Relaxed crystal structures

InAlP2 (P-4m2), relaxed in r2SCANh:
{"group": "P-4m2", "cell": {"a": 4.009, "c": 5.682}, "sites": [["In", "1a", 0, 0, 0], ["Al", "1c", 0.5, 0.5, 0.5], ["P", "2g", 0, 0.5, 0.2721]]}

AlSi3P (Cc), relaxed in r2SCANh:
{"group": "Cc", "cell": {"a": 12.175, "b": 5.5, "c": 8.619, "beta": 134.77}, "sites": [["P", "4a", 0, 0.8585, 0], ["Al", "4a", 0.2015, 0.1159, 0.0993], ["Si", "4a", 0.806, 0.103, 0.9012], ["Si", "4a", 0.0968, 0.6209, 0.293], ["Si", "4a", 0.9037, 0.6469, 0.695]]}

AlSi4C4N (R3m), relaxed in r2SCANh:
{"group": "R3m", "cell": {"a": 3.075, "c": 37.75}, "sites": [["Al", "3a", 0, 0, 0], ["C", "3a", 0, 0, 0.0518], ["Si", "3a", 0, 0, 0.2008], ["C", "3a", 0, 0, 0.2513], ["Si", "3a", 0, 0, 0.4011], ["C", "3a", 0, 0, 0.4515], ["Si", "3a", 0, 0, 0.6006], ["N", "3a", 0, 0, 0.6476], ["Si", "3a", 0, 0, 0.8009], ["C", "3a", 0, 0, 0.8514]]}

ScAlN2 (R-3m), relaxed in r2SCANh:
{"group": "R-3m", "cell": {"a": 3.032, "c": 14.719}, "sites": [["Al", "3a", 0, 0, 0], ["Sc", "3b", 0, 0, 0.5], ["N", "6c", 0, 0, 0.2566]]}

CuAlSi2N4 (I-4), relaxed in r2SCANh:
{"group": "I-4", "cell": {"a": 4.337, "c": 8.295}, "sites": [["Si", "2a", 0, 0, 0], ["Cu", "2b", 0, 0, 0.5], ["Si", "2c", 0, 0.5, 0.25], ["Al", "2d", 0, 0.5, 0.75], ["N", "8g", 0.2047, 0.2339, 0.1321]]}

CuSi2N3 (Cmc21), relaxed in r2SCANh:
{"group": "Cmc2_1", "cell": {"a": 9.203, "b": 5.297, "c": 4.853}, "sites": [["Cu", "4a", 0, 0.3668, 0], ["Si", "8b", 0.168, 0.8409, -0.0152], ["N", "8b", 0.1996, 0.8597, 0.3411], ["N", "4a", 0, 0.2609, 0.4024]]}

CuAl2PN4 (I-4), relaxed in r2SCANh:
{"group": "I-4", "cell": {"a": 4.256, "c": 8.71}, "sites": [["Al", "2a", 0, 0, 0], ["Cu", "2b", 0, 0, 0.5], ["P", "2c", 0, 0.5, 0.25], ["Al", "2d", 0, 0.5, 0.75], ["N", "8g", 0.2072, 0.2564, 0.1417]]}

CuAl2PN4 (P-42m), relaxed in r2SCANh:
{"group": "P-42m", "cell": {"a": 4.383, "c": 4.098}, "sites": [["P", "1a", 0, 0, 0], ["Cu", "1d", 0.5, 0.5, 0], ["Al", "2f", 0.5, 0, 0.5], ["N", "4n", 0.2161, 0.2161, 0.2395]]}

CuAlPN3 (C2221), relaxed in r2SCANh:
{"group": "C222_1", "cell": {"a": 4.588, "b": 11.961, "c": 4.269}, "sites": [["P", "4b", 0, 0.9192, 0.25], ["Cu", "4b", 0, 0.5835, 0.25], ["Al", "4b", 0, 0.2492, 0.25], ["N", "4a", 0.8217, 0, 0], ["N", "8c", 0.2149, 0.836, 0.0503]]}

CuAlPN3 (Cc), relaxed in r2SCANh:
{"group": "Cc", "cell": {"a": 9.315, "b": 5.39, "c": 4.818, "beta": 88.75}, "sites": [["Cu", "4a", 0, 0.382, 0], ["Al", "4a", 0.1585, 0.8393, 0.9901], ["P", "4a", 0.8222, 0.8434, 0.972], ["N", "4a", 0.1923, 0.8358, 0.3702], ["N", "4a", 0.7955, 0.8806, 0.3179], ["N", "4a", 0.9781, 0.2584, 0.3959]]}

CuAlPN3 (P21), relaxed in r2SCANh:
{"group": "P2_1", "cell": {"a": 5.328, "b": 4.829, "c": 5.415, "beta": 120.17}, "sites": [["Cu", "2a", 0.3449, 0, -0.0346], ["Al", "2a", -0.0026, 0.9872, 0.3201], ["P", "2a", 0.6664, 0.9744, 0.6543], ["N", "2a", 0.0675, 0.3662, 0.387], ["N", "2a", 0.6404, 0.3212, 0.5977], ["N", "2a", 0.2885, 0.4017, 0.0399]]}
